Relaxed structures from a DFT study of Zn on In's site in free-standing monolayer InSe

They can include metastable forms and reference structures, such as a clean host or a free molecule. Learned potentials proposed many of the starting structures, and made any amorphous part.

A slab (In71Se72Zn, net moment 1 μB), relaxed in rev-vdW-DF2:
144
Lattice="24.2958 0 0 -12.1479 21.0408 0 0 0 21" pbc="T T F"
Se 4.059 2.343 7.788
Se 8.101 2.336 7.809
Se 12.148 2.338 7.803
Se 16.194 2.336 7.808
Se 20.237 2.344 7.786
Se 6.074 5.848 7.808
Se 10.123 5.845 7.803
Se 14.173 5.845 7.803
Se 18.222 5.848 7.808
Se -2.024 5.855 7.79
Se 2.025 5.855 7.791
Se -4.05 9.353 7.806
Se 0 9.35 7.809
Se 4.05 9.353 7.806
Se 8.098 9.351 7.803
Se 12.148 9.351 7.802
Se 16.198 9.351 7.802
Se -6.072 12.856 7.805
Se -2.024 12.858 7.803
Se 2.024 12.858 7.804
Se 6.072 12.856 7.805
Se 10.121 12.856 7.807
Se 14.176 12.856 7.807
Se -8.09 16.36 7.79
Se -4.05 16.365 7.809
Se 0 16.364 7.803
Se 4.05 16.365 7.809
Se 8.089 16.359 7.79
Se 12.148 16.354 7.788
Se -6.065 19.867 7.791
Se -2.022 19.871 7.806
Se 2.023 19.871 7.806
Se 6.065 19.867 7.79
Se 0 2.304 7.955
Se -10.153 19.889 7.96
Se 10.153 19.889 7.958
In 4.097 0.022 9.108
In 12.148 0.002 9.095
In 20.199 0.023 9.105
In 2.066 3.536 9.105
In 6.076 3.508 9.094
In 10.126 3.508 9.095
In 14.17 3.508 9.094
In 18.219 3.509 9.093
In 22.229 3.537 9.106
In -4.046 7.016 9.095
In 0 7.01 9.096
In 4.047 7.016 9.095
In 8.1 7.015 9.094
In 12.148 7.014 9.093
In 16.195 7.015 9.094
In -6.075 10.519 9.095
In -2.025 10.522 9.095
In 2.025 10.522 9.096
In 6.075 10.519 9.095
In 10.123 10.517 9.093
In 14.173 10.517 9.093
In -8.094 14.028 9.094
In -4.048 14.026 9.095
In 0 14.027 9.094
In 4.048 14.026 9.095
In 8.094 14.028 9.094
In 12.148 14.024 9.092
In -6.077 17.535 9.095
In -2.023 17.533 9.095
In 2.023 17.533 9.095
In 6.077 17.536 9.095
In 10.118 17.481 9.105
In 14.178 17.481 9.108
In -4.048 21.037 9.095
In 4.048 21.037 9.095
In -0.001 0.001 9.344
In 4.071 0.022 11.905
In 12.148 0.001 11.902
In 20.227 0.023 11.903
In 2.054 3.513 11.903
In 6.075 3.507 11.902
In 10.125 3.507 11.901
In 14.171 3.507 11.9
In 18.22 3.508 11.901
In 22.242 3.513 11.903
In -4.042 7.012 11.904
In 0 7.005 11.905
In 4.043 7.012 11.904
In 8.1 7.015 11.9
In 12.148 7.013 11.9
In 16.196 7.015 11.9
In -6.075 10.52 11.901
In -2.025 10.521 11.901
In 2.025 10.521 11.902
In 6.075 10.52 11.902
In 10.122 10.519 11.899
In 14.173 10.518 11.899
In -8.097 14.034 11.903
In -4.049 14.027 11.901
In 0 14.027 11.901
In 4.049 14.027 11.901
In 8.097 14.034 11.903
In 12.148 14.026 11.901
In -6.081 17.538 11.904
In -2.024 17.534 11.901
In 2.024 17.534 11.901
In 6.081 17.538 11.904
In 10.133 17.506 11.903
In 14.163 17.506 11.905
In -4.054 21.036 11.904
In 4.055 21.036 11.904
Zn 0.001 0.001 12.122
Se 0 2.281 13.041
Se -10.172 19.901 13.041
Se 10.174 19.902 13.039
Se 4.063 2.346 13.214
Se 8.101 2.337 13.188
Se 12.148 2.338 13.192
Se 16.195 2.337 13.187
Se 20.233 2.346 13.212
Se -2.023 5.846 13.204
Se 2.023 5.847 13.204
Se 6.075 5.847 13.187
Se 10.124 5.845 13.19
Se 14.172 5.845 13.189
Se 18.221 5.848 13.186
Se 0 9.349 13.186
Se -4.05 9.352 13.19
Se 4.05 9.352 13.19
Se 8.099 9.351 13.191
Se 12.148 9.351 13.189
Se 16.197 9.351 13.191
Se -6.074 12.858 13.189
Se -2.024 12.859 13.191
Se 2.024 12.859 13.191
Se 6.074 12.859 13.189
Se 10.121 12.857 13.186
Se 14.175 12.856 13.186
Se 12.147 16.349 13.214
Se -8.096 16.366 13.204
Se -4.051 16.366 13.186
Se 0 16.364 13.191
Se 4.052 16.367 13.186
Se 8.097 16.366 13.203
Se -6.072 19.869 13.205
Se -2.024 19.872 13.19
Se 2.025 19.872 13.189
Se 6.074 19.87 13.203

A slab (In71Se72Zn, charge -1), relaxed in rev-vdW-DF2:
144
Lattice="24.2958 0 0 -12.1479 21.0408 0 0 0 21" pbc="T T F"
Se 0.002 2.274 7.843
Se 4.04 2.333 7.818
Se 8.092 2.336 7.814
Se 12.146 2.337 7.807
Se 16.202 2.337 7.803
Se 20.257 2.334 7.806
Se -2.019 5.833 7.807
Se 2.022 5.833 7.812
Se 6.069 5.839 7.813
Se 10.12 5.842 7.807
Se 14.173 5.843 7.801
Se 18.226 5.841 7.802
Se -4.048 9.347 7.803
Se 0.001 9.346 7.806
Se 4.048 9.345 7.808
Se 8.097 9.349 7.804
Se 12.147 9.352 7.8
Se 16.198 9.351 7.799
Se -6.076 12.861 7.803
Se -2.026 12.858 7.803
Se 2.025 12.857 7.802
Se 6.076 12.859 7.802
Se 10.125 12.862 7.799
Se 14.172 12.864 7.799
Se -8.105 16.375 7.806
Se -4.053 16.369 7.807
Se -0.002 16.367 7.804
Se 4.051 16.367 7.801
Se 8.106 16.373 7.799
Se 12.149 16.377 7.803
Se -10.177 19.906 7.84
Se -6.085 19.876 7.813
Se -2.03 19.875 7.812
Se 2.026 19.874 7.805
Se 6.084 19.875 7.801
Se 10.18 19.905 7.835
In -1.991 3.478 9.103
In 1.991 3.479 9.108
In 6.053 3.495 9.104
In 10.117 3.502 9.097
In 14.179 3.502 9.09
In 18.243 3.495 9.089
In -4.037 7.001 9.092
In 0 7 9.098
In 4.037 7.001 9.1
In 8.091 7.01 9.095
In 12.148 7.014 9.089
In 16.205 7.01 9.086
In -6.072 10.522 9.087
In -2.023 10.516 9.091
In 2.023 10.516 9.092
In 6.072 10.521 9.091
In 10.122 10.528 9.086
In 14.174 10.528 9.085
In -8.103 14.044 9.09
In -4.052 14.03 9.091
In 0 14.027 9.09
In 4.052 14.03 9.088
In 8.103 14.044 9.087
In 12.148 14.051 9.086
In -6.085 17.541 9.099
In -2.029 17.535 9.095
In 2.028 17.535 9.09
In 6.085 17.541 9.088
In -10.131 17.578 9.099
In 10.13 17.577 9.094
In -8.141 21.025 9.108
In -4.067 21.036 9.103
In 0 21.038 9.095
In 4.066 21.036 9.09
In 8.139 21.026 9.096
In 0 -0.001 9.41
In -1.978 3.453 11.911
In 1.978 3.455 11.917
In 6.052 3.494 11.909
In 10.117 3.502 11.903
In 14.179 3.502 11.895
In 18.245 3.494 11.895
In -4.033 6.996 11.898
In 0 6.995 11.906
In 4.033 6.996 11.906
In 8.091 7.011 11.901
In 12.148 7.014 11.894
In 16.205 7.01 11.892
In -6.071 10.522 11.893
In -2.023 10.516 11.897
In 2.023 10.516 11.898
In 6.072 10.522 11.897
In 10.122 10.529 11.892
In 14.174 10.529 11.89
In -8.106 14.05 11.897
In -4.053 14.031 11.898
In 0 14.027 11.896
In 4.053 14.031 11.894
In 8.106 14.051 11.893
In 12.148 14.053 11.891
In -6.09 17.543 11.907
In -2.03 17.535 11.902
In 2.03 17.535 11.896
In 6.09 17.543 11.896
In -10.146 17.602 11.908
In 10.146 17.601 11.903
In -8.167 21.027 11.917
In -4.072 21.036 11.909
In 0 21.038 11.901
In 4.073 21.035 11.897
In 8.167 21.027 11.905
Zn 0.001 0.001 12.043
Se -0.001 2.251 13.18
Se 4.043 2.334 13.201
Se 8.096 2.338 13.194
Se 12.15 2.339 13.187
Se 16.203 2.337 13.181
Se 20.251 2.334 13.191
Se -2.021 5.826 13.188
Se 2.019 5.828 13.193
Se 6.072 5.843 13.192
Se 10.124 5.846 13.185
Se 14.175 5.845 13.18
Se 18.224 5.841 13.181
Se -4.049 9.346 13.18
Se 0 9.348 13.186
Se 4.049 9.349 13.185
Se 8.1 9.354 13.183
Se 12.149 9.354 13.178
Se 16.196 9.352 13.178
Se -6.079 12.861 13.18
Se -2.025 12.858 13.183
Se 2.027 12.859 13.182
Se 6.079 12.863 13.178
Se 10.125 12.863 13.178
Se 14.17 12.862 13.179
Se -8.114 16.377 13.186
Se -4.053 16.366 13.188
Se 0.002 16.366 13.184
Se 4.055 16.367 13.181
Se 8.112 16.379 13.18
Se 12.146 16.371 13.188
Se -10.199 19.914 13.179
Se -6.093 19.875 13.194
Se -2.028 19.873 13.188
Se 2.032 19.873 13.182
Se 6.093 19.876 13.182
Se 10.197 19.914 13.171
